Relaxed surfaces of HfNb4Ti (P4/mmm)

Miller indices refer to the conventional cell with roughly a = 3.3 Å, c = 10.0 Å. A slab's termination, or an adsorbate's site, needn't be the most stable one. Unless it was free, the lattice is the bulk crystal's, which may come from another functional.

A (001) slab (2 Hf, 8 Nb and 2 Ti atoms), relaxed in r2SCAN with the first 6 atoms held:
12
Lattice="3.3525 0 0 0 3.3525 0 0 0 32.9602" pbc="T T F"
Ti 1.676 1.676 12.455
Nb 0 0 14.101
Nb 1.676 1.676 15.551
Hf 0 0 17.409
Nb 1.676 1.676 19.268
Nb 0 0 20.717
Hf 0 0 7.641
Nb 1.676 1.676 9.271
Nb 0 0 10.819
Ti 1.676 1.676 22.406
Nb 0 0 24.024
Nb 1.676 1.676 25.333

A (001) slab (2 Hf, 8 Nb and 2 Ti atoms), relaxed in r2SCAN with the first 6 atoms held:
12
Lattice="3.3525 0 0 0 3.3525 0 0 0 33.1721" pbc="T T F"
Hf 0 0 12.455
Nb 1.676 1.676 14.313
Nb 0 0 15.763
Ti 1.676 1.676 17.409
Nb 0 0 19.056
Nb 1.676 1.676 20.506
Ti 1.676 1.676 7.634
Nb 0 0 9.078
Nb 1.676 1.676 10.614
Hf 0 0 22.364
Nb 1.676 1.676 24.185
Nb 0 0 25.482

A (103) slab (5 Hf, 20 Nb and 5 Ti atoms), relaxed in r2SCAN:
30
Lattice="3.3525 0 0 0 14.119 0 0 0 24.7062" pbc="T T F"
Nb 1.676 4.426 7.639
Hf 0 6.939 7.706
Nb 0 11.549 7.745
Nb 0 2.342 7.769
Nb 1.676 9.472 7.795
Ti 1.676 13.845 7.889
Nb 1.676 2.136 9.848
Hf 0 4.598 10.005
Nb 0 9.269 9.979
Ti 1.676 11.583 9.993
Nb 0 13.88 9.989
Nb 1.676 7.051 10.061
Nb 1.676 13.78 12.172
Nb 0 6.887 12.303
Hf 0 2.178 12.353
Ti 1.676 9.238 12.353
Nb 0 11.589 12.404
Nb 1.676 4.696 12.535
Nb 1.676 11.425 14.645
Nb 0 4.596 14.717
Ti 1.676 6.893 14.713
Nb 0 9.206 14.728
Hf 0 13.878 14.701
Nb 1.676 2.221 14.858
Ti 1.676 4.631 16.817
Nb 0 2.015 16.937
Nb 1.676 9.004 16.911
Nb 0 6.927 16.961
Hf 0 11.537 17
Nb 1.676 14.05 17.067

A (110) slab (5 Hf, 20 Nb and 5 Ti atoms), relaxed in r2SCAN:
30
Lattice="4.7411 0 0 0 9.9093 0 0 0 24.4823" pbc="T T F"
Hf 2.371 0 7.55
Nb 0 1.879 7.594
Nb 2.371 3.223 7.612
Nb 2.371 6.687 7.612
Nb 0 8.03 7.594
Ti 0 4.955 7.699
Hf 0 0 9.837
Ti 2.371 4.955 9.799
Nb 2.371 1.791 9.853
Nb 0 3.303 9.879
Nb 0 6.607 9.879
Nb 2.371 8.119 9.853
Hf 2.371 0 12.241
Nb 0 1.885 12.241
Nb 2.371 3.339 12.241
Ti 0 4.955 12.241
Nb 2.371 6.57 12.241
Nb 0 8.025 12.241
Hf 0 0 14.645
Nb 2.371 1.791 14.63
Nb 0 3.303 14.603
Nb 0 6.607 14.603
Nb 2.371 8.119 14.63
Ti 2.371 4.955 14.683
Ti 0 4.955 16.783
Hf 2.371 0 16.933
Nb 0 1.879 16.889
Nb 2.371 3.223 16.87
Nb 2.371 6.687 16.87
Nb 0 8.03 16.889

A (101) slab (5 Hf, 20 Nb and 5 Ti atoms), relaxed in r2SCAN:
30
Lattice="3.3525 0 0 0 10.461 0 0 0 29.8231" pbc="T T F"
Nb 1.676 1.111 7.774
Nb 0 6.09 7.815
Hf 0 9.257 8.432
Ti 1.676 3.987 8.655
Nb 1.676 6.976 9.544
Nb 0 1.837 9.616
Nb 1.676 10.288 10.579
Nb 0 4.939 10.65
Ti 1.676 2.866 11.742
Hf 0 8.127 11.702
Nb 0 0.799 12.798
Nb 1.676 5.849 12.794
Nb 0 4.028 13.809
Nb 1.676 9.482 13.819
Ti 1.676 2.007 14.912
Hf 0 7.238 14.912
Nb 1.676 4.994 16.004
Nb 0 10.448 16.015
Nb 0 3.216 17.025
Nb 1.676 8.626 17.029
Ti 1.676 1.149 18.081
Hf 0 6.349 18.121
Nb 1.676 4.187 19.244
Nb 0 9.536 19.173
Nb 0 2.178 20.207
Nb 1.676 7.5 20.279
Ti 1.676 0.027 21.168
Hf 0 5.218 21.391
Nb 1.676 2.904 22.049
Nb 0 8.385 22.008
